Relaxed structures from a DFT study of Si on Hf's site near the interface of amorphous HfO2 on amorphous InGaZnO4

They can include metastable forms and reference structures, such as a clean host or a free molecule. Learned potentials proposed many of the starting structures, and made any amorphous part.

A periodic cell (Ga40Hf79In40O320SiZn40, charge +1, net moment 1 μB), relaxed in HSE06:
520
Lattice="11 11 0 -11 11 0 0 0 26.3517" pbc="T T T"
O -4.987 8.424 0.08
O -3.142 11.992 0.053
In 1.531 20.392 0.065
O 6.103 8.421 0.154
In 1.753 9.309 0.218
O 4.392 5.755 0.417
O 5.279 11.076 0.425
O 4.382 16.747 0.423
O -5.986 11.146 0.481
O -7.679 8.334 0.616
O 3.477 8.301 0.65
Ga 0.916 15.278 0.696
Ga 0.813 4.276 0.805
O -0.7 5.467 0.75
In -1.475 13.111 0.854
O -0.572 16.538 0.893
Zn 5.294 13.013 0.96
Zn -5.818 13.055 1.03
In -1.981 2.505 1.065
O 0.229 7.915 1.12
O 0.167 18.936 1.149
O -3.355 9.746 1.5
O 7.717 9.883 1.543
Zn 6.954 7.381 1.582
Zn -4.019 7.631 1.644
O -3.792 5.505 1.728
O -3.795 16.354 1.676
In -6.293 9.579 1.766
In 4.896 9.574 1.792
O -10.317 10.328 1.812
O 0.798 10.281 1.834
In -1.295 20.39 1.821
In -1.276 9.598 1.861
In 1.953 12.037 1.853
O 1.88 16.352 1.948
O 1.832 5.454 1.959
Zn -3.756 11.569 2.033
In -9.192 12.07 2.003
O 0.848 13.824 1.992
O 6.853 13.522 2.061
O 0.954 2.995 2.212
Ga -1.971 5.621 2.239
In 3.665 6.604 2.183
O -7.381 13.148 2.232
O 3.744 13.151 2.183
Ga -1.978 16.46 2.228
In 3.633 17.62 2.172
O -2.178 7.511 2.292
Zn 7.316 11.602 2.253
O -4.378 13.405 2.361
O -2.262 18.396 2.353
Ga 0.742 6.858 2.537
Ga 0.669 17.723 2.454
O -1.719 11.806 2.594
O -1.737 14.608 2.629
O -1.743 3.831 2.76
O -5.686 7.799 2.762
O 5.372 7.758 2.781
O -7.864 10.458 2.842
O 3.267 10.477 2.79
O 9.185 12.104 2.828
Zn 3.003 14.782 2.865
Zn -4.831 15.191 2.931
Zn 6.271 15.186 2.908
Zn 2.889 3.776 2.954
O 2.079 7.903 3.132
O 1.974 18.798 3.131
O -5.177 10.84 3.352
O 4.481 4.899 3.454
Ga -9.415 9.582 3.544
O 5.885 10.904 3.456
O 4.566 15.875 3.453
O -0.489 6.038 3.641
Ga 1.699 9.678 3.575
O -0.528 16.882 3.62
Zn -6.782 11.921 3.709
Zn 4.223 11.941 3.735
Zn -2.871 13.442 3.828
In 0.141 14.808 3.773
In 0.126 3.978 3.913
O -0.69 9.315 3.92
O -0.698 20.264 3.899
O -9.834 11.608 4.116
O 1.256 11.605 4.085
Zn 8.375 13.512 4.099
O -3.315 6.031 4.545
In -1.882 7.655 4.538
O 2.031 15.004 4.548
In -1.889 18.565 4.523
In 10.167 11.299 4.604
In -0.788 11.38 4.58
O -3.349 16.976 4.551
O 2.006 4.096 4.687
In -5.215 7.191 4.716
In 5.806 7.19 4.75
Ga -4.179 10.396 4.801
O -3.73 8.669 4.939
Ga 6.839 10.375 4.922
O 3.687 17.827 4.925
O 3.714 6.872 4.965
O 7.29 8.646 4.998
O -4.25 14.281 5.02
O 6.8 14.289 4.976
O -0.838 2.735 5.245
O -2.831 11.687 5.187
O -0.756 13.613 5.184
O 8.197 11.624 5.347
O -8.968 9.42 5.408
O 2.116 9.475 5.431
O -7.281 12.672 5.404
O 3.754 12.718 5.416
In 3.654 15.829 5.524
In 3.663 4.887 5.584
Ga -3.735 4.837 5.879
Ga -3.75 15.802 5.907
Ga -8.007 8.015 6.093
Ga 3.023 8.052 6.141
In -9.001 11.593 6.089
In 2.027 11.623 6.103
Zn -5.592 13.151 6.065
Zn 5.451 13.152 6.08
O -5.357 5.618 6.288
O -5.025 11.089 6.297
O -5.358 16.621 6.327
O 5.964 11.088 6.382
O -1.089 7.515 6.48
O -0.033 10.739 6.484
O -1.086 18.484 6.46
O -0.052 21.724 6.511
O -6.257 8.476 6.687
O 4.76 8.487 6.765
Zn 0.389 8.797 6.78
Zn 0.386 19.773 6.774
Ga -0.361 14.038 6.936
Ga -0.38 3.061 7.005
Ga -3.27 11.97 7.058
Ga 7.736 11.959 7.169
O -2.669 4.889 7.387
O 1.819 7.438 7.365
Ga -6.131 10.145 7.442
O 0.07 15.751 7.417
O -2.673 15.878 7.402
O 1.823 18.417 7.359
O 0.064 4.777 7.465
Ga 4.862 10.148 7.526
O 3.304 15.508 7.545
O 0.985 1.911 7.609
O 3.298 4.523 7.592
Ga -1.251 6.103 7.599
O 0.999 12.912 7.601
Ga -1.241 17.075 7.586
Zn -5.464 6.972 7.712
O -7.877 10.694 7.691
O 3.125 10.723 7.731
O -4.528 13.242 7.687
O -1.811 13.159 7.745
O 6.481 13.266 7.705
O -1.808 2.162 7.819
Zn 5.55 6.968 7.753
O -2.554 10.582 8.034
Zn 1.746 5.623 8.099
O 8.455 10.585 8.145
Zn 1.75 16.6 8.062
In -0.625 11.376 8.421
In 10.402 11.37 8.457
O -3.831 7.294 8.681
O 7.182 7.275 8.718
O 0.579 9.533 8.837
O 0.592 20.515 8.841
In -3.212 3.479 8.938
In -3.205 14.442 8.927
O -5.261 10.414 9.005
O 5.748 10.42 9.083
Zn 2.03 2.257 9.163
Zn 2.023 13.251 9.165
Ga 4.194 15.538 9.244
O 4.498 17.44 9.245
Ga 4.199 4.534 9.275
O 4.505 6.437 9.283
O -0.776 6.676 9.343
In -3.464 9.207 9.251
In 7.553 9.176 9.308
Ga -8.629 9.992 9.254
Ga 2.354 9.994 9.275
O -0.766 17.656 9.327
Zn -5.509 12.378 9.445
Zn 5.489 12.402 9.477
O 3.927 13.688 9.547
O -7.069 13.68 9.556
O -7.376 8.903 10.016
O 3.623 8.906 10.015
O -4.902 15.474 10.007
O 6.095 15.49 9.995
O 2.388 5.404 10.12
Ga -0.126 8.335 10.072
O 2.391 16.391 10.09
Ga -0.107 19.309 10.07
O -8.858 11.464 10.273
O 2.142 11.468 10.292
O -3.835 12.949 10.28
O 7.169 12.969 10.29
O -0.922 11.903 10.38
O 10.09 11.9 10.414
In -4.69 6.609 10.537
Ga 3.145 18.13 10.533
O -2.004 3.967 10.615
In 6.313 6.589 10.569
Ga 3.148 7.139 10.559
O -1.752 9.031 10.588
O -2.003 14.958 10.604
O -1.724 19.995 10.619
Ga -1.392 5.692 10.794
Ga -1.397 16.685 10.783
O 1.348 2.749 10.948
O 1.344 13.755 10.941
O 1.375 7.909 11.065
O -4.533 8.782 11.073
O 6.466 8.766 11.107
Ga -6.106 9.829 11.123
Ga 4.906 9.848 11.109
O 1.385 18.887 11.07
O -5.982 11.654 11.292
O 5.023 11.677 11.322
In -2.677 11.68 11.373
In 8.32 11.685 11.375
Ga 1.693 4.404 11.631
O -2.847 6.438 11.608
Zn -10.354 11.612 11.565
Zn 0.628 11.617 11.552
In -7.627 12.839 11.575
In 3.368 12.853 11.575
Ga 1.688 15.411 11.616
O -2.841 17.426 11.626
Zn -4.241 14.357 11.696
Zn 6.77 14.365 11.703
O -0.013 5.203 11.904
O -6.469 6.734 11.854
O 4.531 6.732 11.887
O -0.013 16.215 11.896
O 3.472 3.912 12.154
O 3.468 14.925 12.15
In -1.139 3.24 12.471
In -2.436 8.455 12.526
In -1.151 14.252 12.472
O 0.264 9.952 12.557
In -2.419 19.448 12.556
O 0.302 20.957 12.577
O -6.77 9.417 12.808
O 4.228 9.415 12.787
Ga 4.444 5.218 12.896
Ga 1.031 8.329 12.95
O -3.082 13.178 12.891
O 7.931 13.179 12.896
Ga 4.442 16.236 12.882
O -2.926 10.514 13.011
O 8.077 10.512 13.01
Ga 1.05 19.326 12.957
O 6.166 15.536 13.147
O -0.228 1.568 13.203
O -0.242 12.571 13.181
O -4.835 15.527 13.152
O -0.632 7.483 13.333
O -8.362 12.031 13.335
O 2.621 12.022 13.312
O 1.994 6.705 13.439
O -0.615 18.49 13.35
Zn -5.474 8.282 13.526
Zn 5.522 8.27 13.497
O 2.006 17.71 13.451
O 1.149 3.916 13.6
O 1.15 14.921 13.583
Zn -3.255 5.806 13.705
Zn -3.264 16.8 13.707
O -3.774 7.643 13.83
O 7.226 7.645 13.848
Zn -0.747 10.73 13.941
O -1.623 4.61 13.983
Zn 10.288 10.723 13.964
O -1.616 15.62 13.982
Hf 0.216 5.734 14.115
Zn 3.255 10.331 14.131
Hf 0.224 16.735 14.118
Zn -7.749 10.33 14.16
Hf 1.418 2.126 14.477
Hf 1.417 13.127 14.453
Hf -3.591 11.986 14.631
Hf 7.422 11.97 14.623
O 4.241 5.519 14.72
O 1.834 8.861 14.73
O 4.254 16.535 14.709
O 1.839 19.863 14.754
O -5.357 13.272 15.096
O 5.653 13.261 15.066
Hf 2.978 7.149 15.255
O -6.291 8.224 15.347
O 4.715 8.207 15.334
Hf 2.98 18.156 15.272
O -2.05 10.899 15.383
O 8.961 10.888 15.386
Hf -5.343 15.25 15.412
Hf 5.66 15.243 15.381
O -10.342 11.316 15.529
O 0.652 11.319 15.5
O -3.664 5.201 15.664
O -4.921 10.849 15.734
O 6.087 10.828 15.715
O -2.566 13.37 15.71
O 8.43 13.358 15.724
O -3.662 16.197 15.652
O 1.633 5.681 15.81
O 2.873 13.622 15.827
O 1.645 16.677 15.819
O -0.813 6.017 15.897
O -8.14 13.62 15.867
O 0.098 13.795 15.929
O -0.798 17.024 15.901
O 0.093 2.779 15.962
O 3.332 10.748 16.037
O -7.66 10.742 16.073
Hf -1.826 4.275 16.177
Hf -1.823 15.288 16.178
Hf -6.497 12.274 16.542
Hf 4.52 12.258 16.505
Hf -1.015 1.149 16.586
Hf -1.003 12.164 16.559
Hf -9.686 9.746 16.737
Hf 1.305 9.741 16.692
Hf 5.858 9.028 16.774
Hf -5.172 9.064 16.794
O -3.504 8.057 16.924
O 7.528 8.03 16.98
O 2.395 7.862 17.127
O -0.204 8.269 17.109
O 2.398 18.872 17.146
O -0.198 19.267 17.159
O 5.386 15.301 17.319
Hf 0.581 6.419 17.419
O -5.61 15.298 17.351
Hf 0.59 17.411 17.433
Hf 1.744 3.354 17.499
Hf 1.76 14.353 17.459
O -0.138 4.351 17.648
O -0.123 15.342 17.641
O -0.535 10.606 17.803
O 10.494 10.617 17.839
O -5.914 7.426 17.925
O 5.096 7.42 17.92
O -2.695 15.642 17.941
O -2.705 4.611 17.953
O 5.865 12.471 18.015
Hf -4.27 6.121 18.131
Hf -1.969 8.762 18.113
O -5.175 12.482 18.063
O 3.482 13.277 18.232
Hf -4.247 17.121 18.184
Hf -1.941 19.748 18.189
O -1.668 1.964 18.325
O 2.256 10.259 18.332
O -1.68 12.972 18.287
O -7.553 13.29 18.278
O -8.748 10.295 18.378
O 2.085 5.155 18.543
O -5.912 9.935 18.542
O 5.105 9.932 18.501
O 2.098 16.145 18.531
O -3.064 10.398 18.556
O 7.97 10.401 18.558
O 1.04 12.981 18.641
O 1.011 2.039 18.746
Hf -7.46 8.507 19.031
Hf 3.538 8.515 18.995
Hf 5.231 14.216 19.119
O -2.877 7.188 19.176
Hf -5.801 14.226 19.16
Hf -1.211 3.777 19.276
O -0.417 6.163 19.3
Hf -1.174 14.752 19.283
O -0.423 17.147 19.309
O -2.882 18.2 19.261
Hf -1.352 11.403 19.626
Hf 2.568 11.841 19.645
O -5.169 5.301 19.678
O 1.659 7.79 19.682
Hf 6.325 11.267 19.703
Hf 9.689 11.398 19.68
Hf -8.481 11.86 19.725
O -5.18 16.304 19.716
O 1.679 18.767 19.705
Hf -4.713 11.26 19.761
O -1.032 8.967 19.953
O -0.998 20.039 20.016
O 6.854 13.503 20.137
O -4.198 13.508 20.199
O 4.569 12.254 20.336
Hf 1.373 5.811 20.353
O -6.482 12.281 20.396
Hf 1.379 16.754 20.354
O -2.371 4.79 20.538
O -2.395 15.74 20.488
O 2.981 9.928 20.603
O 0.504 11.173 20.594
O 0.377 4.088 20.73
O -6.718 7.617 20.669
O 4.239 7.603 20.652
O -8.046 9.929 20.652
O -10.474 11.207 20.665
O -1.305 13.179 20.737
O 0.406 15.018 20.703
O -1.355 2.229 20.794
O -6.856 14.837 20.797
O 4.191 14.807 20.755
Hf -1.747 6.694 20.877
O 8.104 11.137 20.932
O -2.908 11.165 20.912
Hf -1.725 17.617 20.92
Hf 0.779 9.134 21.029
Hf 0.848 20.123 21.086
O 2.286 12.98 21.347
O 5.977 9.884 21.429
O -5.028 9.939 21.461
O -8.77 13.013 21.471
Hf 4.664 5.737 21.593
Hf 4.672 16.7 21.552
Hf -3.461 3.528 21.727
O 0.152 7.038 21.735
O 0.165 17.99 21.748
O -3.106 7.808 21.839
Hf 0.391 13.183 21.828
Hf -3.471 14.559 21.752
Hf 0.339 2.37 21.858
O 2.587 16.865 21.913
O -2.975 18.832 21.926
O 2.531 5.932 21.976
Hf 4.15 9.206 22.24
O -4.485 5.196 22.264
Hf -6.838 9.213 22.274
Hf 4.137 13.31 22.276
Hf -6.872 13.356 22.314
O -4.498 16.22 22.286
Hf -3.109 9.762 22.365
Hf 7.765 9.754 22.392
O -0.938 9.539 22.547
O 2.069 8.69 22.598
O 2.124 19.586 22.602
O -0.704 20.607 22.692
O 4.074 11.204 22.816
O 6.172 13.385 22.821
O -2.069 16.515 22.803
O -2.05 5.622 22.888
O -7.005 11.247 22.868
O -4.859 13.427 22.904
O -5.9 7.403 23.103
O 5.091 7.384 23.073
O 4.152 4.317 23.217
O -2.319 13.819 23.24
O 4.183 15.238 23.173
O -2.341 2.963 23.335
Hf 1.536 6.962 23.44
O 0.628 11.748 23.421
O 0.256 0.963 23.54
Hf -3.792 6.73 23.533
O 0.386 14.288 23.498
Hf 1.526 17.84 23.464
O 0.388 3.485 23.571
Hf -3.711 17.685 23.57
Si 10.245 10.703 23.874
O 8.643 11.083 23.873
O -2.508 11.089 24.006
O -3.719 8.747 24.094
O 7.217 8.741 24.134
O 3.257 13.071 24.242
Hf -0.599 10.393 24.349
O -7.756 13.178 24.3
Hf -1.324 15.323 24.328
Hf -1.34 4.492 24.37
O -7.076 9.286 24.512
O 3.989 9.28 24.491
O 6.218 11.266 24.492
O 0.118 16.767 24.535
O 0.089 6.041 24.585
O -4.92 11.269 24.599
Hf -3.697 12.927 24.557
Hf 7.239 13.055 24.601
O 3.029 17.213 24.631
O 2.983 6.393 24.687
Hf 4.189 11.247 24.834
O -5.13 5.828 24.869
O 0.619 8.627 24.893
Hf -6.918 11.242 24.885
O -5.079 16.854 24.9
Hf 1.291 2.168 24.981
Hf 1.22 13.017 24.962
O 0.858 19.086 24.958
Hf 4.025 15.348 25.128
Hf 3.989 4.415 25.176
O -2.441 17.223 25.187
O -2.525 6.364 25.251
Hf -6.483 7.425 25.326
Hf 4.627 7.456 25.304
O -0.301 21.443 25.437
O 5.574 13.975 25.619
O -2.764 14.497 25.622
O -2.759 3.676 25.713
Hf -3.71 9.979 25.763
Hf 7.341 10.03 25.804
O -5.488 14.106 25.767
Hf -0.731 18.125 25.823
Hf -0.834 7.281 25.873
O -1.687 9.23 25.893
O -0.185 11.753 25.892
O -0.241 14.273 25.931
O 2.162 3.812 25.953
O -8.832 11.517 26.04
O 2.293 14.64 25.975
O -1.774 19.977 25.959
O 2.435 11.363 26.099
O -0.236 2.862 26.17
Zn -4.155 15.737 26.23
Zn -4.062 5.06 26.252
O 8.002 12.034 26.266
